Relaxed point defects in OSZn2 (Pna21)

Each is one defect in a periodic cell, named by the atoms that it adds and removes. Nearby atoms may have rearranged, and its site needn't be the most stable one. Unless it was free, the lattice is the bulk crystal's, which may come from another functional.

O in place of one Zn atom (O17S16Zn31, charge -2), loosely relaxed in r2SCAN:
64
Lattice="-6.1045 -6.97 5.727 6.1045 -6.97 5.727 -6.1045 6.97 5.727" pbc="T T T"
Zn 0.814 -1.845 2.254
Zn -2.407 -1.025 2.339
O -0.753 -1.265 3.162
Zn -3.401 -2.759 4.835
Zn -0.407 -0.702 4.922
Zn -0.689 -4.5 5.107
Zn -3.796 -5.939 5.224
Zn 2.364 -5.917 5.223
Zn -3.755 1.048 5.202
O -5.677 -6.009 5.336
O 0.437 -6.067 5.734
O -2.607 -4.366 5.706
O 3.48 -4.35 5.743
O -5.667 0.897 5.747
O -2.631 2.611 5.728
S 0.579 -2.658 5.81
S -5.531 -2.634 5.751
S -2.545 -0.834 5.822
S -5.514 4.354 5.758
Zn 0.356 -6.217 7.708
Zn -2.765 -4.171 7.667
Zn 3.519 -4.196 7.744
Zn -5.79 0.712 7.743
Zn -2.779 2.821 7.702
O -4.744 -6.862 7.869
Zn 0.689 -9.459 8.035
Zn -8.462 -1.058 8.048
Zn -2.224 -8.028 8.081
Zn -5.474 -2.525 8.097
Zn 0.675 -2.477 8.103
Zn -2.396 -1.018 8.115
O 2.556 -9.606 8.597
O -3.459 -9.497 8.607
O -0.343 -7.85 8.612
S -3.527 -6.159 8.612
S 2.459 -6.089 8.61
S -6.604 -4.434 8.588
S -0.65 -4.352 8.648
O -3.519 -2.593 8.611
O -6.552 -0.905 8.602
O -0.473 -0.917 8.591
S -3.652 0.873 8.635
S -6.626 2.65 8.556
Zn -3.435 -9.739 10.576
Zn -0.317 -7.679 10.595
Zn -3.401 -2.787 10.587
Zn -9.5 -2.747 10.578
Zn -6.444 -0.699 10.573
Zn -0.343 -0.691 10.608
Zn -0.71 -11.48 10.925
Zn -6.813 -4.528 10.857
Zn -3.785 -5.943 10.954
Zn -0.69 -4.497 10.99
S -2.458 -7.822 11.46
O -5.682 -6.085 11.51
O -2.622 -4.381 11.473
S -5.531 -2.64 11.453
S -2.493 -0.853 11.476
S -8.552 -0.824 11.485
Zn -5.774 -6.252 13.517
Zn -2.647 -4.196 13.482
O -3.493 -9.583 14.33
S -3.602 -6.141 14.296
S -6.752 -4.292 14.28

O in place of one Zn atom (O17S16Zn31, charge -4), loosely relaxed in r2SCAN:
64
Lattice="-6.1045 -6.97 5.727 6.1045 -6.97 5.727 -6.1045 6.97 5.727" pbc="T T T"
O -0.238 -0.676 1.932
Zn -2.097 -0.966 2.405
Zn 0.494 -2.28 2.576
O -1.243 -1.937 3.92
Zn -3.025 -2.56 4.689
Zn -3.662 -5.79 5.102
Zn -0.605 -4.388 5.107
Zn -3.75 1.146 5.133
Zn 2.394 -5.877 5.249
O -5.53 -5.895 5.284
Zn -0.477 -0.796 5.259
S -5.44 4.223 5.545
S -5.383 -2.598 5.641
O 0.454 -6.056 5.701
O -2.508 -4.278 5.679
O 3.572 -4.325 5.717
O -5.666 0.893 5.659
O -2.566 2.664 5.684
S 0.766 -2.708 5.942
S -2.674 -0.636 6.05
Zn -5.686 0.68 7.631
Zn 0.354 -6.252 7.669
Zn -2.756 -4.205 7.668
Zn 3.497 -4.155 7.712
Zn -2.793 2.879 7.65
Zn 0.659 -9.402 7.984
Zn -5.417 -2.507 7.986
Zn -8.421 -1.002 7.978
Zn -2.455 -7.867 8.075
Zn 0.696 -2.432 8.33
Zn -2.349 -0.953 8.332
O 2.515 -9.548 8.463
O -0.473 -7.833 8.531
S -3.74 -6.066 8.546
S -6.626 -4.358 8.529
O -6.504 -0.885 8.533
O -0.438 -0.887 8.486
S -6.643 2.551 8.484
O -3.567 -9.491 8.591
S 2.502 -6.115 8.558
S -0.62 -4.372 8.554
O -3.504 -2.587 8.587
S -3.66 0.987 8.677
Zn -3.353 -9.721 10.546
Zn -0.273 -7.705 10.505
Zn -9.403 -2.692 10.54
Zn -6.415 -0.666 10.509
Zn -3.413 -2.771 10.554
Zn -3.768 -5.928 10.813
Zn -6.767 -4.564 10.802
Zn -0.617 -11.409 10.88
Zn -0.716 -4.53 10.862
S -2.404 -7.78 11.389
O -2.616 -4.364 11.414
S -5.555 -2.628 11.391
S -8.536 -0.753 11.436
S -2.521 -0.837 11.35
O -5.659 -6.096 11.497
Zn -0.169 -0.581 11.48
Zn -2.69 -4.108 13.402
Zn -5.776 -6.229 13.559
S -3.566 -6.091 14.211
S -6.767 -4.246 14.239
O -3.404 -9.514 14.3

O in place of one Zn atom (O17S16Zn31, charge -1, atomic moments summing to 0.8 μB), loosely relaxed in r2SCAN:
64
Lattice="-6.1045 -6.97 5.727 6.1045 -6.97 5.727 -6.1045 6.97 5.727" pbc="T T T"
Zn 0.781 -2.047 2.254
Zn -2.383 -1 2.347
O -0.678 -1.189 3.134
Zn -3.41 -2.745 4.836
Zn -0.392 -0.713 4.942
Zn -3.757 -5.922 5.144
Zn -0.68 -4.496 5.129
Zn 2.366 -5.917 5.227
Zn -3.754 1.047 5.209
O -5.626 -6.027 5.427
O 0.435 -6.068 5.732
O -2.61 -4.361 5.712
O 3.497 -4.357 5.744
O -5.669 0.897 5.748
O -2.622 2.607 5.732
S -5.514 4.335 5.724
S 0.594 -2.659 5.812
S -5.531 -2.628 5.755
S -2.53 -0.837 5.817
Zn -2.771 -4.092 7.645
Zn 0.354 -6.24 7.702
Zn 3.508 -4.199 7.743
Zn -5.792 0.724 7.74
Zn -2.753 2.788 7.703
O -4.832 -6.852 7.928
Zn -2.216 -8.089 8.04
Zn -8.473 -1.059 8.024
Zn 0.706 -9.463 8.051
Zn -5.493 -2.496 8.097
Zn 0.666 -2.479 8.111
Zn -2.394 -1.005 8.119
O 2.588 -9.578 8.598
O -3.47 -9.524 8.591
O -0.36 -7.864 8.607
S -3.561 -6.216 8.598
S 2.449 -6.087 8.617
S -6.608 -4.41 8.585
S -0.697 -4.386 8.629
O -3.534 -2.58 8.619
O -6.575 -0.882 8.594
O -0.469 -0.912 8.604
S -3.659 0.868 8.638
S -6.621 2.676 8.567
Zn -3.419 -9.763 10.568
Zn -0.309 -7.676 10.589
Zn -9.486 -2.763 10.565
Zn -3.42 -2.757 10.598
Zn -6.445 -0.697 10.567
Zn -0.329 -0.681 10.612
Zn -6.816 -4.512 10.847
Zn -0.685 -11.504 10.96
Zn -0.695 -4.512 10.972
Zn -3.792 -5.908 11.066
S -2.475 -7.8 11.409
O -5.688 -6.075 11.505
O -2.624 -4.363 11.465
S -5.541 -2.633 11.469
S -8.564 -0.822 11.47
S -2.478 -0.842 11.481
Zn -5.797 -6.248 13.508
Zn -2.639 -4.172 13.477
O -3.5 -9.579 14.319
S -3.605 -6.129 14.255
S -6.738 -4.301 14.314

O in place of one Zn atom (O17S16Zn31, charge +1, atomic moments summing to 0.8 μB), loosely relaxed in r2SCAN:
64
Lattice="-6.1045 -6.97 5.727 6.1045 -6.97 5.727 -6.1045 6.97 5.727" pbc="T T T"
Zn 0.668 -2.484 2.344
Zn -2.365 -1.051 2.357
O -0.443 -0.912 2.899
Zn -3.471 -2.805 4.887
Zn -0.374 -0.739 4.869
Zn -3.755 -5.92 5.147
Zn 2.367 -5.905 5.212
Zn -3.694 1.045 5.219
Zn -0.724 -4.5 5.258
O 0.445 -6.059 5.722
O -5.621 0.928 5.736
O -2.638 2.648 5.73
O -5.631 -6.044 5.804
O -2.667 -4.381 5.827
O 3.5 -4.337 5.757
S 0.592 -2.621 5.769
S -5.627 -2.533 5.774
S -2.533 -0.905 5.781
S -5.473 4.405 5.755
Zn 0.398 -6.255 7.682
Zn 3.426 -4.19 7.739
Zn -5.762 0.732 7.706
Zn -2.71 2.72 7.706
Zn -5.757 -6.298 7.775
Zn -2.664 -4.185 7.809
Zn 0.738 -9.455 8.035
Zn -2.251 -8.205 7.993
Zn -5.416 -2.427 8.092
Zn 0.691 -2.422 8.085
Zn -2.36 -1.055 8.099
Zn -8.514 -0.944 8.125
O -0.379 -7.87 8.527
O -3.512 -9.622 8.576
O 2.612 -9.578 8.645
S 2.501 -6.115 8.634
S -6.635 -4.342 8.605
S -0.536 -4.342 8.615
O -3.509 -2.618 8.624
O -6.601 -0.864 8.563
S -3.645 0.82 8.62
O -0.456 -0.89 8.66
S -6.704 2.621 8.668
S -3.512 -6.346 8.752
Zn -3.425 -9.788 10.545
Zn -0.249 -7.56 10.463
O -3.624 -6.58 10.452
Zn -3.373 -2.805 10.608
Zn -9.485 -2.737 10.56
Zn -6.428 -0.681 10.561
Zn -0.362 -0.666 10.632
Zn -6.824 -4.485 10.92
Zn -0.616 -4.456 10.946
Zn -0.684 -11.472 10.967
S -2.512 -7.677 11.157
S -5.52 -2.629 11.447
O -2.398 -4.151 11.525
S -8.565 -0.796 11.462
S -2.49 -0.805 11.498
O -6.145 -6.126 11.59
Zn -2.687 -4.168 13.398
Zn -5.848 -6.252 13.458
O -3.464 -9.522 14.292
S -3.691 -6.073 14.271
S -6.707 -4.29 14.388

S in place of one Zn atom (O16S17Zn31, charge +2), loosely relaxed in r2SCAN:
64
Lattice="-6.1045 -6.97 5.727 6.1045 -6.97 5.727 -6.1045 6.97 5.727" pbc="T T T"
Zn 0.694 -2.433 2.333
Zn -2.376 -1.036 2.372
O -0.447 -0.899 2.869
Zn -3.502 -2.782 4.936
Zn -0.441 -0.749 4.853
Zn -3.771 -5.944 5.2
Zn 2.363 -5.922 5.215
Zn -0.692 -4.516 5.221
Zn -3.654 1.027 5.218
O 0.448 -6.079 5.714
S 0.593 -2.62 5.73
O -5.584 0.873 5.745
O -2.655 2.646 5.736
S -5.52 4.369 5.75
O -5.654 -6.079 5.803
O -2.642 -4.389 5.754
O 3.487 -4.351 5.756
S -5.643 -2.612 5.762
S -2.552 -0.919 5.759
Zn 0.397 -6.266 7.671
Zn 3.389 -4.188 7.735
Zn -2.667 -4.129 7.709
Zn -5.728 0.681 7.719
Zn -2.711 2.76 7.703
Zn -5.852 -6.251 7.763
Zn 0.696 -9.463 8.05
Zn -2.264 -8.127 8.044
Zn -5.456 -2.436 8.046
Zn 0.702 -2.4 8.041
Zn -2.35 -1.014 8.043
Zn -8.477 -0.996 8.132
S -0.545 -4.326 8.535
O -3.495 -9.562 8.596
O -0.391 -7.859 8.559
S 2.483 -6.118 8.627
S -6.679 -4.313 8.611
O -3.525 -2.593 8.565
O -6.578 -0.877 8.605
O -0.464 -0.898 8.626
S -3.625 0.84 8.631
S -6.65 2.622 8.598
O 2.583 -9.552 8.661
S -3.536 -6.173 8.763
Zn -3.444 -9.819 10.534
Zn -0.162 -7.632 10.481
Zn -3.532 -2.538 10.488
Zn -9.512 -2.743 10.566
Zn -6.444 -0.705 10.591
Zn -0.345 -0.685 10.58
Zn -0.393 -4.523 10.795
Zn -0.71 -11.512 10.941
S -3.419 -5.892 10.887
Zn -6.858 -4.542 10.908
O -2.462 -4.715 11.189
S -2.388 -7.699 11.376
O -6.027 -6.14 11.51
S -5.529 -2.678 11.474
S -8.581 -0.815 11.504
S -2.462 -0.849 11.504
Zn -5.897 -6.249 13.4
Zn -2.714 -4.23 13.85
O -3.486 -9.53 14.304
S -3.73 -6.161 14.306
S -6.712 -4.31 14.374

S in place of one Zn atom (O16S17Zn31, charge +1, atomic moments summing to 0.7 μB), loosely relaxed in r2SCAN:
64
Lattice="-6.1045 -6.97 5.727 6.1045 -6.97 5.727 -6.1045 6.97 5.727" pbc="T T T"
Zn 0.694 -2.418 2.332
Zn -2.388 -1.046 2.36
O -0.476 -0.906 2.863
Zn -0.433 -0.749 4.839
Zn -3.497 -2.814 4.887
Zn 2.366 -5.931 5.208
Zn -0.693 -4.52 5.213
Zn -3.668 1.009 5.193
Zn -3.747 -5.978 5.284
O 0.453 -6.084 5.725
O -2.619 -4.38 5.722
O 3.478 -4.337 5.733
S -5.641 -2.606 5.743
S 0.592 -2.624 5.744
S -2.557 -0.931 5.732
O -5.59 0.877 5.743
O -2.651 2.615 5.73
S -5.496 4.388 5.746
O -5.685 -6.073 5.755
Zn -5.802 -6.264 7.739
Zn 0.354 -6.243 7.692
Zn -2.719 -4.208 7.702
Zn 3.389 -4.181 7.715
Zn -5.714 0.686 7.721
Zn -2.71 2.768 7.698
Zn 0.678 -9.446 8.044
Zn -2.322 -8.043 8.012
Zn -5.446 -2.468 8.043
Zn -2.354 -1.043 8.018
Zn 0.692 -2.418 8.056
Zn -8.474 -0.976 8.163
S -3.612 -6.182 8.474
O -3.489 -9.557 8.589
O 2.579 -9.572 8.621
O -0.422 -7.852 8.562
S 2.469 -6.116 8.598
S -6.704 -4.327 8.604
S -0.588 -4.318 8.587
O -3.515 -2.607 8.564
O -6.548 -0.887 8.594
O -0.468 -0.904 8.612
S -3.608 0.832 8.622
S -6.632 2.627 8.613
Zn -3.463 -9.81 10.514
Zn -0.225 -7.623 10.491
Zn -9.495 -2.776 10.546
Zn -3.468 -2.623 10.497
Zn -6.389 -0.729 10.575
Zn -0.349 -0.677 10.564
Zn -0.711 -11.505 10.922
Zn -6.844 -4.564 10.908
Zn -0.436 -4.498 10.86
S -3.427 -5.785 11.209
S -8.519 -0.879 11.434
S -2.43 -7.599 11.45
O -6.006 -6.163 11.521
O -2.405 -4.55 11.535
S -5.5 -2.705 11.462
S -2.463 -0.86 11.49
Zn -5.844 -6.257 13.418
Zn -2.685 -4.227 13.691
O -3.492 -9.534 14.293
S -3.714 -6.136 14.397
S -6.711 -4.311 14.351

Zn in place of one O atom (O15S16Zn33, charge +2), loosely relaxed in r2SCAN:
64
Lattice="-6.1045 -6.97 5.727 6.1045 -6.97 5.727 -6.1045 6.97 5.727" pbc="T T T"
Zn 0.665 -2.465 2.355
Zn -2.376 -1.04 2.364
O -0.484 -0.951 2.98
Zn -3.373 -2.793 4.804
Zn -3.103 -5.971 4.966
Zn -0.421 -0.73 4.98
Zn 2.345 -5.937 5.18
Zn -0.563 -4.483 5.191
Zn -3.755 1.056 5.178
O 0.449 -6.094 5.74
Zn -5.491 -5.905 5.734
O -2.5 -4.326 5.722
O 3.365 -4.308 5.724
S -2.554 -0.852 5.737
O -5.65 0.882 5.745
O -2.623 2.596 5.733
S -5.499 -2.688 5.755
S 0.567 -2.605 5.787
S -5.501 4.306 5.761
Zn 0.341 -6.277 7.715
Zn -2.682 -4.161 7.704
Zn 3.332 -4.21 7.705
Zn -5.761 0.701 7.718
Zn -2.778 2.772 7.696
Zn 0.706 -9.4 8.031
Zn -8.441 -1.081 8.012
Zn -2.423 -1.037 8.017
Zn -2.347 -8.023 8.097
Zn 0.695 -2.499 8.074
Zn -5.407 -2.443 8.086
Zn -5.799 -6.255 8.25
O -0.485 -0.932 8.546
O -3.52 -9.556 8.587
O 2.603 -9.58 8.581
O -0.435 -7.875 8.61
S -3.599 -6.108 8.598
S 2.464 -6.135 8.596
S -0.583 -4.353 8.619
S -6.747 -4.28 8.626
O -3.504 -2.604 8.595
O -6.551 -0.897 8.595
S -3.64 0.841 8.615
S -6.698 2.623 8.608
Zn -9.496 -2.797 10.545
Zn -0.518 -1.008 10.466
Zn -3.503 -9.642 10.555
Zn -0.292 -7.666 10.571
Zn -3.385 -2.798 10.564
Zn -6.375 -0.732 10.562
Zn -1.005 -11.058 10.727
Zn -0.687 -4.557 10.927
Zn -3.737 -5.934 10.954
Zn -6.808 -4.5 10.981
S -2.432 -7.813 11.437
O -2.593 -4.377 11.448
O -5.666 -6.081 11.473
S -5.485 -2.653 11.461
S -8.492 -0.937 11.496
S -2.49 -0.839 11.5
Zn -2.7 -4.172 13.405
Zn -5.797 -6.294 13.452
O -3.499 -9.561 14.318
S -3.63 -6.144 14.256
S -6.703 -4.321 14.264

Zn in place of one O atom (O15S16Zn33, charge +4), loosely relaxed in r2SCAN:
64
Lattice="-6.1045 -6.97 5.727 6.1045 -6.97 5.727 -6.1045 6.97 5.727" pbc="T T T"
Zn 0.708 -2.49 2.289
O -0.481 -0.914 2.667
Zn -0.562 -0.841 4.544
Zn -3.34 -2.749 4.836
Zn -3.068 -5.937 5.094
Zn 2.329 -5.82 5.188
Zn -0.576 -4.469 5.252
Zn -3.744 1.078 5.255
S -5.401 4.187 5.741
O 0.462 -6.048 5.791
O -2.493 -4.267 5.766
O 3.333 -4.238 5.813
S 0.553 -2.514 5.837
S -2.436 -0.804 5.827
O -5.629 0.882 5.806
O -2.56 2.586 5.781
S -5.398 -2.584 5.858
Zn 0.038 -0.412 6.854
Zn -2.721 -4.098 7.726
Zn -2.772 2.818 7.716
Zn 0.342 -6.257 7.758
Zn 3.351 -4.251 7.785
Zn -5.804 0.743 7.77
Zn 3.654 -7.976 7.99
Zn 0.738 -9.329 8.082
Zn -2.327 -8.007 8.141
Zn -8.409 -1.086 8.054
Zn -5.73 -6.175 8.204
Zn 0.804 -2.695 8.218
Zn -5.414 -2.381 8.165
Zn -2.544 -0.971 8.158
O -3.526 -9.524 8.63
O 2.624 -9.544 8.62
S -3.56 -6.08 8.556
S -6.72 -4.251 8.606
S -3.671 0.929 8.636
O -0.428 -7.838 8.659
S 2.456 -6.138 8.676
S -0.624 -4.339 8.655
O -3.509 -2.571 8.676
O -6.558 -0.847 8.675
O -0.458 -0.835 8.677
S -6.699 2.685 8.678
Zn -3.487 -9.582 10.588
Zn -0.262 -7.657 10.615
Zn -9.358 -2.796 10.582
Zn -3.419 -2.816 10.637
Zn -0.608 -1.313 10.587
Zn -6.363 -0.717 10.644
Zn -3.692 -5.918 10.89
Zn -0.998 -10.831 11.014
Zn -0.696 -4.615 10.965
Zn -6.78 -4.525 10.955
O -5.662 -6.167 11.202
S -2.412 -7.772 11.495
O -2.585 -4.378 11.496
S -5.502 -2.682 11.534
S -2.522 -0.764 11.453
S -8.487 -0.924 11.553
Zn -2.687 -4.134 13.441
O -3.44 -9.56 14.366
S -3.611 -6.117 14.364
S -6.79 -4.112 14.496
Zn -5.778 -5.997 14.712

Zn in place of one O atom (O15S16Zn33, charge -2), loosely relaxed in r2SCAN:
64
Lattice="-6.1045 -6.97 5.727 6.1045 -6.97 5.727 -6.1045 6.97 5.727" pbc="T T T"
Zn 0.652 -2.319 2.245
Zn -2.376 -1.063 2.353
O -0.545 -0.963 3.067
Zn -3.442 -2.922 4.882
Zn -3.307 -5.887 5.034
Zn -0.426 -0.696 5.011
Zn -0.436 -4.426 5.144
Zn -3.754 1.035 5.144
Zn 2.365 -6.066 5.237
O 0.455 -6.108 5.72
O 3.285 -4.369 5.715
O -2.266 -4.264 5.715
S -5.612 -2.81 5.692
S -2.596 -0.882 5.74
O -5.657 0.888 5.71
O -2.722 2.601 5.738
S -5.585 4.515 5.661
S 0.644 -2.535 5.813
Zn -5.314 -5.589 5.943
Zn -2.764 -4.334 7.63
Zn 0.314 -6.231 7.699
Zn 3.401 -4.192 7.685
Zn -5.742 0.697 7.685
Zn -2.838 2.801 7.69
Zn 0.742 -9.355 8.021
Zn -5.931 -6.276 7.99
Zn -5.44 -2.546 8.002
Zn -8.402 -1.147 8.031
Zn -2.394 -1.099 8.031
Zn -2.373 -7.947 8.087
Zn 0.664 -2.43 8.137
O -3.515 -2.679 8.523
O 2.611 -9.604 8.633
O -3.553 -9.522 8.561
O -0.421 -7.838 8.594
S 2.456 -6.136 8.566
S -0.603 -4.328 8.606
O -6.49 -0.909 8.558
O -0.506 -0.895 8.558
S -3.625 0.817 8.627
S -6.591 2.667 8.553
S -3.62 -6.137 8.825
S -6.818 -4.212 8.821
Zn -3.437 -9.701 10.524
Zn -3.362 -2.914 10.478
Zn -6.342 -0.779 10.535
Zn -0.536 -0.317 10.541
Zn -1.115 -11.825 10.582
Zn -0.287 -7.724 10.569
Zn -9.537 -2.733 10.586
Zn -0.629 -4.464 10.917
Zn -3.697 -5.998 11.117
Zn -6.841 -4.476 11.099
S -2.381 -7.912 11.462
O -5.683 -6.071 11.539
O -2.53 -4.393 11.478
S -5.422 -2.675 11.457
S -2.563 -1.007 11.495
S -8.412 -0.921 11.472
Zn -2.643 -4.161 13.436
Zn -5.769 -6.239 13.549
S -3.516 -6.174 14.128
S -6.757 -4.198 14.104
O -3.521 -9.58 14.333

Zn in place of one O atom (O15S16Zn33, charge +1, atomic moments summing to 0.6 μB), relaxed in r2SCAN:
64
Lattice="-6.1045 -6.97 5.727 6.1045 -6.97 5.727 -6.1045 6.97 5.727" pbc="T T T"
Zn 0.668 -2.392 2.353
Zn -2.372 -1.049 2.358
O -0.506 -0.923 3.016
Zn -3.359 -2.832 4.823
Zn -0.407 -0.71 4.997
Zn 2.38 -5.96 5.196
Zn -0.596 -4.516 5.157
Zn -3.744 1.059 5.18
O 0.474 -6.091 5.724
O -2.507 -4.386 5.694
S 0.568 -2.627 5.745
S -2.552 -0.858 5.728
O -5.647 0.88 5.727
O 3.371 -4.319 5.751
S -5.492 -2.669 5.762
O -2.628 2.594 5.773
S -5.483 4.292 5.752
Zn -5.497 -6.077 5.885
Zn 0.34 -6.283 7.695
Zn -2.722 -4.219 7.674
Zn 3.336 -4.195 7.726
Zn -5.749 0.729 7.703
Zn -2.751 2.78 7.734
Zn 0.692 -2.511 8.022
Zn -8.42 -1.092 7.988
Zn -2.42 -1.044 8.004
Zn 0.697 -9.406 8.085
Zn -2.378 -7.979 8.081
Zn -5.405 -2.434 8.078
Zn -6.014 -6.135 8.199
O -0.479 -0.94 8.491
O 2.61 -9.583 8.596
O -3.516 -9.543 8.576
O -0.454 -7.861 8.606
S -3.721 -6.109 8.583
S 2.464 -6.136 8.591
S -0.603 -4.36 8.588
O -3.498 -2.618 8.571
O -6.534 -0.867 8.581
S -3.631 0.837 8.621
S -6.673 2.66 8.576
S -6.818 -4.13 8.79
Zn -0.44 -1.01 10.405
Zn -3.473 -9.682 10.542
Zn -9.461 -2.79 10.548
Zn -3.369 -2.79 10.535
Zn -0.302 -7.679 10.571
Zn -6.364 -0.733 10.554
Zn -9.42 0.963 10.649
Zn -0.914 -11.211 10.888
Zn -3.746 -5.928 10.943
Zn -0.675 -4.559 10.897
Zn -6.794 -4.457 11.086
S -2.443 -7.825 11.401
O -2.579 -4.372 11.409
O -5.671 -6.062 11.493
S -5.438 -2.622 11.515
S -8.458 -0.926 11.471
S -2.431 -0.863 11.472
Zn -2.675 -4.142 13.37
Zn -5.758 -6.274 13.481
S -3.555 -6.134 14.135
O -3.524 -9.54 14.314
S -6.697 -4.331 14.346

Zn in place of one O atom (O15S16Zn33, charge +3, atomic moments summing to 0.6 μB), loosely relaxed in r2SCAN:
64
Lattice="-6.1045 -6.97 5.727 6.1045 -6.97 5.727 -6.1045 6.97 5.727" pbc="T T T"
Zn 0.673 -2.485 2.369
Zn -2.386 -1.025 2.363
O -0.475 -0.939 2.898
Zn -3.327 -2.765 4.827
Zn -0.429 -0.766 4.872
Zn -3.147 -5.991 5.186
Zn 2.324 -5.902 5.187
Zn -0.569 -4.483 5.196
Zn -3.757 1.043 5.212
O -2.498 -4.31 5.743
S -5.462 -2.639 5.74
O -2.596 2.582 5.75
O 0.439 -6.091 5.756
O 3.343 -4.291 5.753
S 0.555 -2.586 5.794
S -2.505 -0.83 5.771
O -5.654 0.877 5.761
S -5.486 4.262 5.791
Zn 0.321 -6.268 7.731
Zn 3.278 -4.227 7.74
Zn -2.667 -4.125 7.723
Zn -5.769 0.699 7.727
Zn -2.795 2.76 7.702
Zn 0.732 -9.361 8.05
Zn -2.35 -8.035 8.087
Zn 0.693 -2.467 8.084
Zn -5.388 -2.427 8.069
Zn -8.427 -1.122 8.051
Zn -2.411 -1.008 8.053
Zn -5.786 -6.242 8.161
S -3.595 -6.108 8.511
S -6.744 -4.277 8.526
O -3.503 -9.57 8.602
O 2.612 -9.573 8.602
O -0.449 -7.88 8.62
S 2.443 -6.147 8.633
S -0.573 -4.32 8.635
O -3.493 -2.577 8.617
O -6.55 -0.902 8.606
O -0.439 -0.839 8.598
S -3.648 0.853 8.63
S -6.705 2.614 8.622
Zn -0.554 -1.111 10.548
Zn -3.506 -9.628 10.57
Zn -0.325 -7.654 10.583
Zn -9.506 -2.83 10.559
Zn -3.396 -2.792 10.583
Zn -6.359 -0.732 10.571
Zn -3.696 -5.91 10.846
Zn -0.98 -11.027 10.944
Zn -0.689 -4.571 10.937
Zn -6.827 -4.482 10.857
O -5.655 -6.073 11.296
S -2.46 -7.781 11.481
O -2.596 -4.374 11.463
S -5.502 -2.682 11.482
S -8.48 -0.985 11.487
S -2.513 -0.812 11.51
Zn -5.828 -6.359 13.161
Zn -2.684 -4.142 13.415
O -3.513 -9.56 14.339
S -3.667 -6.135 14.315
S -6.673 -4.353 14.319
Zn -5.542 -5.874 15.684

Zn in place of one O atom (O15S16Zn33, charge -1, atomic moments summing to 0.6 μB), loosely relaxed in r2SCAN:
64
Lattice="-6.1045 -6.97 5.727 6.1045 -6.97 5.727 -6.1045 6.97 5.727" pbc="T T T"
Zn 0.66 -2.384 2.26
Zn -2.339 -1.047 2.357
O -0.459 -0.904 2.97
Zn -3.365 -2.842 4.891
Zn -0.376 -0.657 4.927
Zn -3.768 1.016 5.126
Zn -3.448 -5.964 5.24
Zn -0.531 -4.457 5.167
Zn 2.267 -6.102 5.29
O 3.187 -4.38 5.704
S -5.519 -2.81 5.717
S -2.521 -0.836 5.742
O -5.658 0.863 5.738
O -2.711 2.588 5.688
S -5.588 4.507 5.681
O 0.38 -6.119 5.756
Zn -5.561 -5.263 5.797
O -2.374 -4.318 5.755
S 0.564 -2.547 5.799
Zn -2.844 2.816 7.632
Zn 0.31 -6.249 7.741
Zn -2.671 -4.251 7.704
Zn 3.43 -4.198 7.661
Zn -5.72 0.685 7.714
Zn -5.681 -6.294 7.894
Zn 0.778 -9.343 8.022
Zn -5.407 -2.523 8.032
Zn -2.35 -1.071 8.047
Zn -2.336 -8.015 8.101
Zn 0.698 -2.412 8.115
Zn -8.421 -1.094 8.054
O 2.645 -9.59 8.636
O -3.55 -9.543 8.578
O -0.41 -7.861 8.63
S 2.47 -6.14 8.558
S -0.542 -4.314 8.646
O -3.479 -2.64 8.56
O -6.496 -0.913 8.572
O -0.459 -0.872 8.579
S -6.604 2.643 8.575
S -6.732 -4.304 8.727
S -3.591 0.834 8.655
S -3.527 -6.136 8.776
Zn -1.428 -11.998 10.324
Zn -3.505 -9.699 10.548
Zn -3.355 -2.894 10.523
Zn -6.402 -0.77 10.545
Zn -0.304 -7.755 10.605
Zn -9.566 -2.762 10.559
Zn -0.481 -0.349 10.574
Zn -6.827 -4.487 11.035
Zn -0.628 -4.478 10.96
Zn -3.683 -5.993 11.068
S -5.441 -2.654 11.435
S -2.41 -7.913 11.487
O -5.636 -6.061 11.504
O -2.541 -4.407 11.503
S -2.549 -0.986 11.51
S -8.465 -0.949 11.499
Zn -5.743 -6.23 13.501
Zn -2.659 -4.198 13.469
S -6.751 -4.185 14.027
O -3.487 -9.586 14.315
S -3.548 -6.164 14.275

Zn in place of one S atom (O16S15Zn33, charge +2), relaxed in r2SCAN:
64
Lattice="-6.1045 -6.97 5.727 6.1045 -6.97 5.727 -6.1045 6.97 5.727" pbc="T T T"
Zn 0.691 -2.451 2.292
Zn -2.365 -1.016 2.349
O -0.398 -0.869 2.875
Zn -3.412 -2.732 4.836
Zn -0.342 -0.719 4.867
Zn -3.761 -5.908 5.16
Zn 2.363 -5.93 5.225
Zn -0.672 -4.532 5.156
Zn -3.749 1.05 5.202
O -5.659 -6.078 5.707
O 0.439 -6.083 5.718
O -2.613 -4.364 5.69
O 3.505 -4.368 5.748
S -5.525 -2.641 5.743
O -5.662 0.891 5.735
O -2.61 2.609 5.732
S -5.518 4.323 5.714
S 0.569 -2.651 5.761
S -2.468 -0.833 5.754
Zn -5.972 -6.27 7.606
Zn -2.617 -3.899 7.551
Zn 0.358 -6.282 7.676
Zn 3.418 -4.206 7.724
Zn -5.768 0.696 7.706
Zn -2.747 2.712 7.704
Zn -2.155 -8.355 7.948
Zn 0.745 -9.446 8.029
Zn -5.434 -2.425 8.048
Zn -8.479 -1.058 8.012
Zn 0.675 -2.489 8.077
Zn -2.377 -0.977 8.081
O -3.502 -9.578 8.593
O 2.626 -9.546 8.602
O -0.401 -7.883 8.585
S 2.463 -6.113 8.614
S -6.628 -4.357 8.622
S -0.678 -4.413 8.607
O -3.516 -2.572 8.605
O -6.586 -0.892 8.579
O -0.462 -0.928 8.604
S -3.664 0.84 8.635
S -6.66 2.645 8.59
Zn -3.504 -6.14 8.696
Zn -3.432 -9.782 10.583
Zn -0.288 -7.672 10.564
Zn -9.496 -2.771 10.563
Zn -3.407 -2.751 10.591
Zn -6.451 -0.695 10.551
Zn -0.357 -0.734 10.568
Zn -0.706 -11.467 10.898
Zn -6.806 -4.524 10.946
Zn -0.692 -4.527 10.951
S -2.48 -7.789 11.349
Zn -3.771 -5.905 11.395
S -5.538 -2.631 11.45
O -5.683 -6.087 11.498
O -2.613 -4.349 11.481
S -8.596 -0.801 11.499
S -2.46 -0.836 11.489
Zn -5.84 -6.275 13.5
Zn -2.662 -4.148 13.486
O -3.494 -9.577 14.31
S -3.644 -6.127 14.279
S -6.71 -4.306 14.318
